Relaxed point defects in SiC (P63mc)

Each is one defect in a periodic cell, named by the atoms that it adds and removes. Nearby atoms may have rearranged, and its site needn't be the most stable one. Unless it was free, the lattice is the bulk crystal's, which may come from another functional.

V in place of one Si atom (C54Si53V, charge -1, atomic moments summing to 1.7 μB), relaxed in r2SCAN:
108
Lattice="9.2355 0 0 4.6177 7.9982 0 0 0 15.1058" pbc="T T T"
Si 7.704 2.672 0.004
Si 10.762 2.668 0.004
Si 6.167 5.334 0.004
Si 9.229 5.327 0.002
Si 12.3 5.331 0.001
Si 7.693 7.987 0.002
Si 10.768 7.986 0
C 3.079 1.778 0.621
C 6.158 1.777 0.621
C 4.618 4.444 0.621
C 7.692 4.44 0.629
C 10.773 4.44 0.628
C 9.233 7.109 0.628
C 9.235 1.884 0.67
C 6.25 7.056 0.669
C 12.216 7.053 0.669
Si 3.078 1.778 2.507
Si 6.162 1.777 2.507
Si 9.239 1.792 2.514
Si 4.619 4.45 2.507
Si 7.702 4.448 2.515
Si 10.772 4.446 2.515
Si 6.171 7.106 2.514
Si 9.236 7.106 2.515
Si 12.303 7.104 2.516
C 1.546 0.893 3.147
C 4.622 0.892 3.14
C 7.701 0.893 3.144
C 3.083 3.559 3.141
C 6.161 3.558 3.14
C 4.623 6.225 3.144
C 9.238 3.568 3.165
C 7.708 6.219 3.166
C 10.77 6.219 3.165
Si 1.548 0.896 5.027
Si 4.624 0.894 5.026
Si 7.702 0.895 5.025
Si 3.085 3.561 5.027
Si 6.164 3.561 5.026
Si 9.241 3.566 5.037
Si 4.624 6.226 5.026
Si 7.707 6.223 5.037
Si 10.777 6.224 5.037
C 0.01 0.009 5.654
C 3.089 0.009 5.658
C 6.166 0.01 5.658
C 1.55 2.676 5.659
C 4.627 2.674 5.656
C 7.704 2.674 5.658
C 3.088 5.34 5.658
C 6.166 5.339 5.658
C 9.245 5.34 5.669
Si 0.006 0.005 7.546
Si 3.085 0.005 7.549
Si 6.162 0.005 7.549
Si 1.545 2.673 7.549
Si 7.701 2.672 7.549
Si 3.084 5.337 7.549
Si 6.163 5.337 7.549
Si 9.242 5.338 7.548
Si 4.624 2.672 7.55
C 1.544 0.893 8.175
C 4.621 0.893 8.182
C 7.699 0.893 8.175
C 3.082 3.558 8.183
C 6.161 3.558 8.183
C 9.239 3.561 8.175
C 4.621 6.224 8.176
C 7.702 6.222 8.175
C 10.776 6.223 8.175
Si 1.538 0.888 10.066
Si 4.618 0.888 10.073
Si 7.698 0.888 10.067
Si 3.078 3.555 10.074
Si 6.157 3.555 10.074
Si 9.235 3.558 10.063
Si 4.618 6.223 10.067
Si 7.699 6.22 10.062
Si 10.772 6.219 10.062
C 3.075 1.775 10.695
C 6.155 1.775 10.695
C 9.233 1.789 10.671
C 4.615 4.443 10.695
C 7.695 4.443 10.691
C 10.77 4.442 10.691
C 6.166 7.101 10.671
C 9.233 7.106 10.691
C 12.3 7.101 10.67
Si 3.07 1.771 12.591
Si 6.155 1.772 12.59
Si 9.23 1.764 12.569
Si 4.613 4.444 12.591
Si 7.691 4.439 12.588
Si 10.77 4.438 12.588
Si 6.144 7.109 12.569
Si 9.23 7.107 12.588
Si 12.315 7.109 12.568
C 13.842 7.989 13.057
C 4.61 2.66 13.207
C 7.691 2.66 13.205
C 10.765 2.66 13.207
C 6.152 5.327 13.205
C 9.228 5.325 13.208
C 12.303 5.326 13.205
C 7.688 7.989 13.206
C 10.766 7.989 13.205
Si 4.615 2.664 15.104
V 13.843 7.99 15.087

V in place of one Si atom (C54Si53V, charge -3, atomic moments summing to 2.3 μB), loosely relaxed in r2SCAN:
108
Lattice="9.2355 0 0 4.6177 7.9982 0 0 0 15.1058" pbc="T T T"
Si 6.156 5.326 0.002
Si 9.231 5.322 0.004
Si 7.688 7.992 0.004
Si 10.771 7.99 -0.001
C 9.233 1.779 0.45
C 3.074 1.776 0.624
C 6.154 1.773 0.625
C 4.613 4.437 0.626
C 7.692 4.44 0.618
C 10.774 4.438 0.621
C 6.151 7.103 0.621
C 9.234 7.107 0.627
C 12.313 7.104 0.625
Si 3.069 1.769 2.524
Si 6.172 1.778 2.527
V 9.234 1.773 2.493
Si 10.757 4.449 2.52
Si 4.623 4.451 2.525
Si 7.713 4.451 2.519
Si 6.164 7.122 2.525
Si 9.232 7.109 2.521
Si 12.319 7.124 2.53
C 4.623 0.902 3.139
C 3.081 3.564 3.135
C 6.162 3.568 3.139
C 4.625 6.227 3.143
C 7.699 6.228 3.14
C 10.782 6.228 3.138
C 1.643 0.827 3.198
C 7.6 0.833 3.202
C 9.233 3.686 3.186
Si 1.557 0.896 5.027
Si 4.627 0.901 5.029
Si 7.689 0.894 5.03
Si 3.083 3.57 5.022
Si 6.166 3.569 5.023
Si 9.242 3.585 5.022
Si 4.623 6.24 5.024
Si 7.708 6.243 5.027
Si 10.78 6.242 5.027
C 0.012 0.019 5.665
C 3.1 0.017 5.686
C 6.155 0.014 5.687
C 1.55 2.687 5.662
C 4.627 2.685 5.658
C 7.708 2.686 5.662
C 6.169 5.353 5.658
C 9.247 5.365 5.681
C 12.322 5.351 5.658
Si 7.702 2.676 7.549
Si 10.779 2.676 7.549
Si 0.006 0.01 7.551
Si 3.088 0.007 7.563
Si 6.159 0.008 7.562
Si 4.624 2.675 7.551
Si 6.164 5.343 7.552
Si 9.241 5.346 7.56
Si 12.319 5.342 7.551
C 1.542 0.896 8.185
C 4.621 0.896 8.191
C 7.7 0.895 8.184
C 3.082 3.56 8.182
C 6.16 3.56 8.181
C 9.238 3.561 8.185
C 4.621 6.226 8.181
C 7.698 6.225 8.19
C 10.78 6.225 8.19
Si 1.537 0.883 10.069
Si 4.615 0.882 10.071
Si 7.696 0.884 10.067
Si 3.076 3.548 10.068
Si 6.156 3.549 10.066
Si 9.234 3.548 10.069
Si 4.617 6.215 10.066
Si 7.695 6.215 10.07
Si 10.771 6.214 10.07
C 3.078 1.765 10.69
C 6.15 1.766 10.688
C 9.231 1.765 10.693
C 4.614 4.433 10.693
C 7.691 4.434 10.69
C 10.771 4.435 10.689
C 6.155 7.097 10.69
C 9.231 7.098 10.696
C 12.308 7.097 10.688
Si 3.074 1.763 12.574
Si 6.147 1.764 12.573
Si 9.227 1.762 12.587
Si 4.61 4.428 12.58
Si 7.685 4.427 12.575
Si 10.77 4.429 12.573
Si 6.147 7.091 12.575
Si 9.228 7.094 12.583
Si 12.307 7.091 12.573
C 4.607 2.648 13.203
C 1.543 2.654 13.178
C 7.67 2.654 13.18
C 3.069 5.313 13.204
C 6.146 5.313 13.205
C 9.224 5.311 13.206
C 4.607 7.963 13.181
C 7.684 7.979 13.207
C 10.766 7.98 13.203
Si 9.231 0.002 15.09
Si 4.609 2.651 15.104
Si 7.699 2.657 15.088
Si 10.763 2.657 15.082
Si 12.302 5.324 15.104

V in place of one Si atom (C54Si53V, charge -2, atomic moments summing to 2 μB), relaxed in r2SCAN:
108
Lattice="9.2355 0 0 4.6177 7.9982 0 0 0 15.1058" pbc="T T T"
Si 4.613 2.66 0.002
Si 7.708 2.671 0.007
Si 10.755 2.665 0.004
Si 6.167 5.334 0.01
Si 9.227 5.323 0.003
Si 12.299 5.331 0.008
Si 7.687 7.98 0.004
Si 10.77 7.981 0.006
C 3.076 1.775 0.622
C 6.157 1.777 0.621
C 4.617 4.441 0.622
C 7.692 4.441 0.628
C 10.772 4.439 0.629
C 9.232 7.108 0.63
C 9.232 1.893 0.672
C 6.249 7.048 0.675
C 12.214 7.047 0.677
Si 3.08 1.782 2.51
Si 6.163 1.78 2.507
Si 9.236 1.79 2.509
Si 4.621 4.453 2.507
Si 7.701 4.451 2.513
Si 10.775 4.453 2.518
Si 6.163 7.107 2.509
Si 9.239 7.11 2.52
Si 12.308 7.106 2.512
C 1.547 0.897 3.146
C 4.623 0.897 3.14
C 7.7 0.896 3.146
C 3.083 3.563 3.14
C 6.163 3.563 3.14
C 4.623 6.225 3.149
C 9.24 3.572 3.165
C 7.709 6.226 3.167
C 10.77 6.225 3.168
Si 1.551 0.9 5.023
Si 4.625 0.896 5.022
Si 7.702 0.898 5.022
Si 3.085 3.564 5.023
Si 6.165 3.564 5.023
Si 9.245 3.57 5.034
Si 4.624 6.227 5.024
Si 7.712 6.228 5.035
Si 10.775 6.227 5.034
C 0.012 0.012 5.654
C 3.09 0.012 5.659
C 6.168 0.013 5.659
C 1.551 2.678 5.659
C 4.629 2.678 5.656
C 7.706 2.678 5.656
C 3.089 5.343 5.659
C 6.168 5.343 5.656
C 9.245 5.343 5.671
Si 0.007 0.01 7.545
Si 1.544 2.676 7.55
Si 7.703 2.677 7.547
Si 6.165 5.342 7.547
Si 3.084 0.009 7.55
Si 6.163 0.009 7.55
Si 4.624 2.676 7.551
Si 3.085 5.341 7.55
Si 9.241 5.341 7.551
C 1.544 0.897 8.175
C 4.622 0.896 8.18
C 7.7 0.898 8.176
C 3.082 3.562 8.18
C 6.162 3.564 8.182
C 9.239 3.566 8.174
C 4.622 6.228 8.176
C 7.703 6.227 8.175
C 10.776 6.226 8.174
Si 1.538 0.888 10.066
Si 4.619 0.888 10.071
Si 7.698 0.887 10.068
Si 3.079 3.555 10.072
Si 6.156 3.554 10.074
Si 9.238 3.56 10.06
Si 4.616 6.222 10.068
Si 7.701 6.22 10.061
Si 10.772 6.219 10.061
C 3.076 1.773 10.693
C 6.155 1.773 10.693
C 9.233 1.789 10.668
C 4.615 4.44 10.694
C 7.695 4.441 10.69
C 10.772 4.441 10.691
C 6.168 7.097 10.669
C 9.234 7.105 10.691
C 12.299 7.098 10.669
Si 3.067 1.764 12.59
Si 6.157 1.765 12.59
Si 9.227 1.755 12.569
Si 4.613 4.437 12.591
Si 7.688 4.431 12.587
Si 10.77 4.432 12.588
Si 6.14 7.103 12.569
Si 9.229 7.1 12.589
Si 12.317 7.104 12.568
C 13.842 7.984 13.051
C 4.609 2.65 13.208
C 7.69 2.652 13.206
C 10.763 2.652 13.205
C 6.15 5.319 13.208
C 9.226 5.317 13.208
C 12.303 5.318 13.208
C 7.686 7.981 13.207
C 10.765 7.981 13.208
V 13.843 7.991 15.09

V in place of one Si atom (C54Si53V, atomic moments summing to 0.9 μB), relaxed in r2SCAN:
108
Lattice="9.2355 0 0 4.6177 7.9982 0 0 0 15.1058" pbc="T T T"
Si 1.547 2.668 0.005
Si 7.672 2.666 0.012
Si 4.608 7.974 0.011
C 3.077 1.77 0.631
C 6.146 1.769 0.637
C 9.232 1.774 0.611
C 4.613 4.439 0.624
C 7.691 4.444 0.635
C 10.769 4.443 0.63
C 6.156 7.102 0.634
C 9.229 7.104 0.627
C 12.302 7.102 0.636
Si 3.079 1.777 2.518
Si 6.155 1.776 2.52
Si 9.237 1.778 2.512
Si 4.617 4.443 2.514
Si 7.695 4.445 2.52
Si 10.775 4.444 2.518
Si 6.158 7.108 2.519
Si 9.234 7.109 2.516
Si 12.312 7.108 2.519
C 1.541 0.891 3.139
C 4.62 0.89 3.143
C 7.7 0.892 3.138
C 3.081 3.557 3.14
C 6.158 3.557 3.142
C 9.238 3.556 3.139
C 4.62 6.222 3.141
C 7.699 6.223 3.143
C 10.776 6.223 3.143
Si 1.546 0.894 5.029
Si 4.624 0.895 5.03
Si 7.705 0.895 5.027
Si 3.085 3.56 5.03
Si 6.163 3.561 5.03
Si 9.242 3.56 5.029
Si 4.624 6.226 5.03
Si 7.702 6.226 5.03
Si 10.782 6.227 5.029
C 3.089 0.007 5.65
C 9.245 5.342 5.65
C 0.01 0.008 5.652
C 6.168 0.009 5.65
C 1.549 2.674 5.651
C 4.627 2.675 5.654
C 7.706 2.674 5.652
C 3.088 5.34 5.653
C 6.166 5.34 5.654
Si 0.009 0.006 7.546
Si 3.089 0.004 7.542
Si 6.165 0.007 7.543
Si 1.546 2.672 7.544
Si 4.625 2.672 7.547
Si 7.704 2.674 7.546
Si 3.086 5.338 7.547
Si 6.163 5.337 7.548
Si 9.243 5.342 7.542
C 1.551 0.89 8.166
C 4.624 0.891 8.173
C 7.702 0.893 8.173
C 3.083 3.558 8.178
C 6.162 3.558 8.179
C 9.241 3.567 8.166
C 4.622 6.225 8.179
C 7.7 6.224 8.177
C 10.78 6.227 8.174
Si 1.548 0.885 10.056
Si 4.622 0.887 10.059
Si 7.702 0.892 10.065
Si 3.08 3.555 10.065
Si 6.158 3.554 10.068
Si 9.237 3.565 10.056
Si 4.618 6.222 10.067
Si 7.696 6.221 10.064
Si 10.776 6.226 10.061
C 9.25 1.787 10.636
C 3.084 1.772 10.686
C 6.157 1.773 10.69
C 4.616 4.442 10.694
C 7.694 4.442 10.693
C 10.774 4.449 10.687
C 6.155 7.108 10.693
C 9.233 7.107 10.692
C 12.312 7.111 10.69
Si 3.093 1.763 12.572
Si 6.138 1.763 12.577
V 9.245 1.786 12.637
Si 4.612 4.438 12.583
Si 7.682 4.441 12.581
Si 10.774 4.459 12.573
Si 6.149 7.097 12.582
Si 9.224 7.099 12.582
Si 12.296 7.098 12.578
C 1.621 2.708 13.225
C 4.61 2.657 13.208
C 7.601 2.684 13.249
C 6.148 5.325 13.208
C 9.223 5.319 13.208
C 12.305 5.326 13.208
C 7.683 7.988 13.208
C 10.756 7.984 13.208
C 4.59 7.904 13.25
Si 4.612 2.658 15.102
Si 6.15 5.326 15.103
Si 9.227 5.325 15.104
Si 12.306 5.327 15.102
Si 7.688 7.991 15.104
Si 10.766 7.991 15.104

V in place of one Si atom (C114Si113V, charge +1), relaxed in r2SCAN:
228
Lattice="10.7747 7.9982 0 -1.5392 13.3303 0 3.0785 0 15.1058" pbc="T T T"
C 0.001 1.817 0.639
C 1.545 4.446 0.627
C 4.621 4.446 0.626
C 0.001 7.107 0.625
C 3.079 7.11 0.626
C 6.153 7.112 0.627
C 9.203 7.091 0.638
C 1.541 9.773 0.627
C 4.614 9.78 0.625
C 7.692 9.781 0.626
C 0.032 12.423 0.639
C 3.082 12.445 0.627
C 6.156 12.443 0.625
C 9.236 12.446 0.627
C 1.546 15.111 0.628
C 4.621 15.11 0.626
C 7.696 15.107 0.626
C 6.156 17.773 0.627
C 9.236 17.768 0.627
Si 1.544 4.446 2.517
Si 4.622 4.447 2.514
Si 0.002 7.107 2.514
Si 3.079 7.112 2.515
Si 6.154 7.114 2.517
Si 9.237 7.111 2.546
Si 1.539 9.774 2.517
Si 4.615 9.779 2.514
Si 7.691 9.781 2.519
Si 10.776 9.776 2.546
Si 0 12.442 2.546
Si 3.081 12.445 2.517
Si 6.156 12.443 2.514
Si 9.235 12.443 2.517
Si 1.547 15.112 2.52
Si 4.621 15.11 2.514
Si 7.698 15.106 2.514
Si 6.159 17.772 2.517
Si 9.237 17.767 2.52
C 1.543 0.891 3.148
C 3.082 3.557 3.141
C 1.541 6.221 3.14
C 4.619 6.223 3.14
C 7.695 6.222 3.142
C 0.001 8.885 3.141
C 3.078 8.889 3.14
C 6.156 8.89 3.14
C 9.234 8.889 3.147
C 1.542 11.554 3.145
C 4.618 11.556 3.141
C 7.697 11.555 3.141
C 10.778 11.555 3.144
C 3.082 14.221 3.142
C 6.159 14.22 3.141
C 9.238 14.218 3.14
C 4.62 16.887 3.141
C 7.697 16.884 3.141
C 9.236 19.549 3.147
Si 1.542 0.89 5.043
Si 3.081 3.557 5.032
Si 1.541 6.223 5.03
Si 4.619 6.223 5.03
Si 7.696 6.222 5.037
Si 0.001 8.887 5.032
Si 3.079 8.889 5.03
Si 6.157 8.889 5.03
Si 9.235 8.889 5.042
Si 1.54 11.554 5.039
Si 4.619 11.554 5.031
Si 7.698 11.554 5.031
Si 10.777 11.554 5.038
Si 3.08 14.22 5.033
Si 6.159 14.219 5.03
Si 9.237 14.219 5.03
Si 4.619 16.886 5.03
Si 7.697 16.884 5.031
Si 9.236 19.549 5.043
C 1.542 2.667 5.658
C 4.619 2.667 5.655
C 3.08 5.334 5.653
C 6.157 5.333 5.653
C 1.54 7.999 5.653
C 4.619 8.001 5.652
C 7.696 7.999 5.655
C 10.776 7.998 5.659
C 0.001 10.664 5.658
C 3.08 10.666 5.655
C 6.159 10.666 5.653
C 9.237 10.665 5.657
C 1.541 13.331 5.66
C 4.619 13.331 5.654
C 7.698 13.331 5.653
C 10.777 13.332 5.654
C 6.158 15.996 5.653
C 9.236 15.996 5.653
C 7.696 18.662 5.656
Si 4.62 2.668 7.549
Si 3.081 5.336 7.546
Si 6.158 5.333 7.547
Si 1.542 8.002 7.547
Si 4.62 8.002 7.546
Si 7.699 7.999 7.55
Si 3.082 10.667 7.549
Si 6.162 10.665 7.547
Si 4.62 13.332 7.548
Si 7.699 13.331 7.546
Si 10.778 13.333 7.548
Si 6.158 15.997 7.546
Si 9.237 15.998 7.547
Si 1.543 2.669 7.552
Si 10.778 7.999 7.554
Si 9.24 10.666 7.551
Si 1.543 13.332 7.554
Si 7.696 18.662 7.551
Si 10.778 18.663 7.552
C 3.081 3.559 8.179
C 6.158 3.556 8.178
C 1.542 6.225 8.177
C 4.62 6.224 8.176
C 7.696 6.221 8.179
C 3.081 8.889 8.178
C 6.16 8.889 8.177
C 9.238 8.888 8.18
C 12.317 8.889 8.184
C 1.542 11.554 8.184
C 4.621 11.554 8.179
C 7.7 11.554 8.178
C 10.778 11.556 8.18
C 3.082 14.221 8.183
C 6.16 14.22 8.178
C 9.238 14.221 8.177
C 7.697 16.884 8.178
C 10.776 16.886 8.179
C 9.236 19.551 8.181
Si 3.08 3.564 10.064
Si 6.157 3.557 10.063
Si 1.541 6.227 10.063
Si 4.619 6.226 10.062
Si 7.695 6.221 10.064
Si 3.082 8.889 10.064
Si 6.161 8.887 10.063
Si 9.237 8.887 10.065
Si 12.315 8.89 10.069
Si 1.542 11.552 10.069
Si 4.627 11.55 10.063
Si 7.702 11.553 10.064
Si 10.778 11.557 10.066
Si 3.083 14.221 10.067
Si 6.16 14.219 10.063
Si 9.238 14.221 10.064
Si 7.695 16.884 10.064
Si 10.775 16.886 10.064
Si 9.231 19.548 10.066
C 3.081 1.782 10.696
C 4.62 4.448 10.692
C 7.696 4.444 10.692
C 3.081 7.113 10.692
C 6.158 7.111 10.693
C 9.234 7.11 10.693
C 1.54 9.776 10.693
C 4.622 9.775 10.693
C 7.699 9.776 10.693
C 10.776 9.778 10.693
C 3.083 12.442 10.696
C 6.162 12.441 10.692
C 9.239 12.444 10.692
C 12.316 12.448 10.693
C 4.62 15.109 10.692
C 7.697 15.107 10.691
C 10.776 15.11 10.692
C 9.234 17.772 10.693
C 10.774 20.44 10.696
Si 3.08 1.812 12.575
Si 7.697 4.445 12.577
Si 4.622 4.455 12.575
Si 3.081 7.112 12.577
Si 6.159 7.111 12.578
Si 9.228 7.108 12.576
Si 1.541 9.771 12.574
Si 4.627 9.771 12.576
Si 7.699 9.777 12.578
Si 10.772 9.781 12.574
Si 3.108 12.427 12.576
Si 6.168 12.44 12.576
Si 9.24 12.445 12.577
Si 12.315 12.454 12.576
Si 4.626 15.112 12.573
Si 7.699 15.107 12.577
Si 10.775 15.11 12.577
Si 9.229 17.769 12.576
Si 10.748 20.425 12.576
C 4.623 2.673 13.204
C 3.081 5.335 13.206
C 6.16 5.335 13.206
C 9.235 5.334 13.206
C 4.62 7.998 13.207
C 7.696 8.001 13.206
C 10.77 8.001 13.204
C 3.083 10.66 13.205
C 6.159 10.666 13.206
C 9.237 10.668 13.206
C 12.313 10.673 13.205
C 1.541 13.332 13.182
C 4.625 13.332 13.204
C 7.7 13.331 13.205
C 10.777 13.335 13.206
C 6.16 15.998 13.205
C 9.236 15.997 13.205
C 12.316 15.998 13.206
C 10.773 18.658 13.204
V 3.079 0.002 15.097
Si 4.643 2.681 15.091
Si 3.082 5.332 15.098
Si 6.164 5.337 15.098
Si 9.235 5.334 15.098
Si 4.618 7.992 15.098
Si 7.692 8.004 15.098
Si 10.75 8.014 15.091
Si 3.079 10.636 15.091
Si 6.155 10.666 15.098
Si 9.227 10.67 15.098
Si 12.291 10.68 15.091
Si 4.642 13.344 15.091
Si 7.701 13.335 15.097
Si 10.771 13.333 15.098
Si 6.167 16.002 15.097
Si 9.237 15.993 15.097
Si 12.315 15.986 15.098
Si 10.775 18.635 15.091
